Relaxed surfaces of InNFH (P212121)

Miller indices refer to the conventional cell with roughly a = 5.4 Å, b = 4.8 Å, c = 6.7 Å. A slab's termination, or an adsorbate's site, needn't be the most stable one. Unless it was free, the lattice is the bulk crystal's, which may come from another functional.

A (001) slab (8 F, 8 H, 8 In and 8 N atoms), relaxed in r2SCAN+rVV10:
32
Lattice="4.9364 0 0 0 5.5552 0 0 0 26.0828" pbc="T T F"
H 4.023 1.451 6.62
N 3.555 2.131 7.218
F 1.148 5.189 7.194
In 4.758 3.721 7.663
In 2.746 1.107 8.85
F 1.315 3.181 9.138
N 3.778 4.804 9.188
H 2.989 4.194 9.406
H 0.618 1.405 10.304
N 1.382 0.743 10.461
F 3.798 2.283 10.558
In 0.245 4.485 10.736
In 2.32 1.67 12.128
N 1.196 3.515 12.347
F 3.704 5.095 12.322
H 1.966 4.163 12.527
H 4.434 1.392 13.556
N 3.664 2.041 13.736
F 1.236 0.46 13.761
In 4.788 3.885 13.955
In 2.713 1.07 15.347
F 1.33 3.273 15.524
N 3.85 4.812 15.622
H 3.087 4.15 15.779
H 0.521 1.361 16.677
N 1.31 0.751 16.895
F 3.783 2.374 16.945
In 0.278 4.448 17.233
In 2.29 1.834 18.419
F 3.616 0.366 18.889
N 1.087 3.424 18.865
H 1.555 4.104 19.463
